Relaxed structures: R-3m Sb(01-15) on Pnma Ru2Si(001)

4 cells of Sb(01-15) on 6 of Ru2Si(001), with [3-411] along [1-20]; the film is strained by +3.6% and −3.6% in the plane and −0.4% along its normal. The learned potential PET-MAD placed the film on the substrate, for up to three pairs of terminations. DFT then relaxed up to 6 Å on each side of the interface, with the rest of the substrate held and the rest of the film rigid, and the same atoms of each slab alone.

The interface (Ru96Sb48Si48), relaxed in r2SCAN+rVV10:
192
Lattice="8.007 5.2604 0 -8.007 10.5207 0 0 0 38.4" pbc="T T F"
Ru -1.002 4.013 6.816
Ru 3.002 4.013 6.816
Ru -5.005 9.274 6.816
Ru -1.002 9.274 6.816
Ru 3.002 9.274 6.816
Ru -1.002 14.534 6.816
Si -1.003 1.542 6.928
Si -5.007 6.802 6.928
Si -1.003 6.802 6.928
Si 3 6.802 6.928
Si -5.007 12.062 6.928
Si -1.003 12.062 6.928
Ru -3 5.18 7.592
Ru 1.004 5.18 7.592
Ru 5.007 5.18 7.592
Ru -7.004 10.441 7.592
Ru -3 10.441 7.592
Ru 1.004 10.441 7.592
Ru 0.998 2.482 8.089
Ru -3.005 7.742 8.089
Ru 0.998 7.742 8.089
Ru 5.002 7.742 8.089
Ru -3.005 13.003 8.089
Ru 0.998 13.003 8.089
Si -1.001 3.625 9.094
Si 3.003 3.625 9.094
Si -5.005 8.885 9.094
Si -1.001 8.885 9.094
Si 3.003 8.885 9.094
Si -1.001 14.145 9.094
Ru -1.002 6.134 9.27
Ru 3.002 6.134 9.27
Ru 7.006 6.134 9.27
Ru -5.005 11.395 9.27
Ru -1.002 11.395 9.27
Ru 3.002 11.395 9.27
Ru -3.003 4.379 10.151
Ru 1.001 4.379 10.151
Ru 5.004 4.379 10.151
Ru -7.006 9.64 10.151
Ru -3.003 9.64 10.151
Ru 1.001 9.64 10.151
Si 1 1.576 10.443
Si -3.003 6.836 10.443
Si 1 6.836 10.443
Si 5.004 6.836 10.443
Si -3.003 12.096 10.443
Si 1 12.096 10.443
Ru -1.002 2.708 11.319
Ru 3.001 2.708 11.319
Ru -5.006 7.969 11.319
Ru -1.002 7.969 11.319
Ru 3.001 7.969 11.319
Ru -1.002 13.229 11.319
Ru -1.001 5.334 11.846
Ru 3.003 5.334 11.846
Ru 7.006 5.334 11.846
Ru -5.004 10.595 11.846
Ru -1.001 10.595 11.846
Ru 3.003 10.595 11.846
Si -3.003 4.206 12.693
Si 1.001 4.206 12.693
Si 5.004 4.206 12.693
Si -7.006 9.467 12.693
Si -3.003 9.467 12.693
Si 1.001 9.467 12.693
Ru 1.001 1.753 12.931
Ru -3.003 7.013 12.931
Ru 1.001 7.013 12.931
Ru 5.004 7.013 12.931
Ru -3.003 12.273 12.931
Ru 1.001 12.274 12.931
Ru -1.001 3.508 13.899
Ru 3.003 3.508 13.899
Ru -5.004 8.768 13.899
Ru -1.001 8.768 13.899
Ru 3.003 8.768 13.899
Ru -1.001 14.028 13.899
Si -1.001 6.314 14.137
Si 3.003 6.314 14.137
Si 7.006 6.314 14.137
Si -5.004 11.575 14.137
Si -1.001 11.575 14.137
Si 3.003 11.575 14.137
Ru -3.003 5.186 14.984
Ru 1.001 5.186 14.984
Ru 5.004 5.186 14.984
Ru -7.006 10.447 14.984
Ru -3.003 10.447 14.984
Ru 1.001 10.447 14.984
Ru 1.01 2.52 15.527
Ru 4.951 7.766 15.523
Ru -3.039 13.062 15.532
Ru 1.023 13.085 15.471
Ru -2.919 7.817 15.617
Ru 0.933 7.827 15.652
Si -0.954 9.29 16.213
Si -0.991 3.449 16.424
Si 3 3.688 16.399
Si -5 8.993 16.35
Si -1.062 14.223 16.38
Si 2.951 8.869 16.475
Ru -0.994 5.899 16.562
Ru 3.035 11.347 16.603
Ru -5.029 11.446 16.624
Ru -1.024 11.571 16.645
Ru 3.014 6.159 16.694
Ru 6.981 6.164 16.683
Ru -2.975 4.248 17.526
Ru -7.046 9.627 17.505
Ru -3.013 9.756 17.522
Ru 0.983 4.321 17.567
Ru 4.97 4.4 17.592
Ru 1.04 9.862 17.682
Si 1.045 12.275 17.709
Si -3.004 6.672 17.853
Si 1.062 6.71 17.929
Si 0.997 1.536 17.98
Si -3.053 12.117 17.988
Si 4.963 6.806 18.052
Ru -0.978 7.93 18.127
Ru -4.917 8.012 18.608
Ru -0.997 2.629 18.804
Ru 2.963 2.722 18.751
Ru 2.975 7.998 18.849
Ru -1.037 13.206 18.77
Ru -1.041 5.234 19.195
Ru 7.087 5.288 19.31
Ru -5.129 10.617 19.277
Ru -1.106 10.559 19.322
Ru 3.292 10.637 19.276
Ru 2.858 5.321 19.478
Si 5.093 4.008 19.847
Si -3.156 9.47 19.829
Si 1.068 14.35 19.753
Si 0.82 3.905 19.871
Si 5.053 9.134 19.895
Si 1.181 9.497 19.97
Ru 1.099 11.955 20.082
Ru -2.596 7.224 20.229
Ru 0.552 7.258 20.282
Ru -3.11 12.209 20.583
Ru 1.001 1.722 20.74
Ru 4.984 6.955 20.72
Sb 3.04 3.394 21.459
Sb -4.75 6.806 21.523
Sb -0.786 12.902 21.538
Sb -1.104 8.995 21.581
Sb 2.593 6.753 21.713
Sb -1.009 5.77 21.754
Sb -5.219 10.453 21.827
Sb 6.937 5.547 21.882
Sb 5.173 8.254 23.087
Sb -2.854 11.321 23.367
Sb 1.009 1.969 23.491
Sb 1.157 9.831 23.6
Sb 3.799 10.678 24.092
Sb -0.45 4.298 24.233
Sb -0.206 12.219 24.415
Sb 3.632 3.017 24.454
Sb 2.264 5.904 24.872
Sb 6.253 4.511 25.208
Sb -1.74 7.233 25.249
Sb -5.692 8.452 25.276
Sb 4.796 6.913 25.749
Sb 0.858 8.237 25.957
Sb -3.147 9.56 26.032
Sb -7.163 10.783 26.013
Sb -0.572 3.26 27.258
Sb 3.432 9.835 27.258
Sb -0.572 11.15 27.258
Sb -4.575 12.465 27.258
Sb 1.982 4.35 28.033
Sb -2.022 5.665 28.033
Sb 1.982 12.241 28.033
Sb -2.022 13.556 28.033
Sb 4.593 6.092 29.047
Sb 0.59 7.407 29.047
Sb -3.414 8.722 29.047
Sb -7.417 10.037 29.047
Sb -0.87 1.902 29.797
Sb 3.134 8.478 29.797
Sb -0.87 9.793 29.797
Sb -4.873 11.108 29.797
Sb 1.783 3.747 30.912
Sb -2.22 5.062 30.912
Sb 1.783 11.637 30.912
Sb -2.22 12.953 30.912
Sb 4.349 4.823 31.614
Sb 0.346 6.138 31.614
Sb -3.658 7.453 31.614
Sb 0.346 14.028 31.614

The strained slab of R-3m Sb(01-15) alone (Sb48), relaxed in r2SCAN+rVV10:
48
Lattice="8.007 5.2604 0 -8.007 10.5207 0 0 0 24" pbc="T T F"
Sb 3.805 4.173 6.943
Sb -0.198 5.486 6.941
Sb -4.199 6.801 6.941
Sb -0.196 13.379 6.943
Sb 6.371 5.24 7.647
Sb 2.367 6.555 7.646
Sb -1.634 7.87 7.646
Sb -5.636 9.184 7.647
Sb 1.003 1.863 8.714
Sb 5.006 8.44 8.714
Sb 1.003 9.755 8.714
Sb -2.999 11.07 8.715
Sb 3.535 2.905 9.516
Sb -0.469 4.22 9.515
Sb 3.534 10.796 9.516
Sb -0.468 12.111 9.516
Sb 6.144 4.624 10.488
Sb 2.14 5.939 10.488
Sb -1.863 7.255 10.488
Sb -5.866 8.57 10.488
Sb 0.697 0.467 11.208
Sb 4.7 7.043 11.208
Sb 0.697 8.358 11.208
Sb -3.306 9.673 11.208
Sb -0.593 3.267 12.707
Sb 3.411 9.842 12.707
Sb -0.593 11.157 12.707
Sb -4.596 12.473 12.707
Sb 1.961 4.357 13.483
Sb -2.043 5.672 13.483
Sb 1.961 12.248 13.483
Sb -2.043 13.563 13.483
Sb 4.572 6.099 14.497
Sb 0.569 7.414 14.497
Sb -3.435 8.729 14.497
Sb -7.438 10.044 14.497
Sb -0.89 1.909 15.247
Sb 3.113 8.485 15.247
Sb -0.89 9.8 15.247
Sb -4.894 11.115 15.247
Sb 1.762 3.754 16.361
Sb -2.241 5.069 16.361
Sb 1.762 11.644 16.361
Sb -2.241 12.959 16.361
Sb 4.328 4.83 17.063
Sb 0.325 6.145 17.063
Sb -3.679 7.46 17.063
Sb 0.325 14.035 17.063
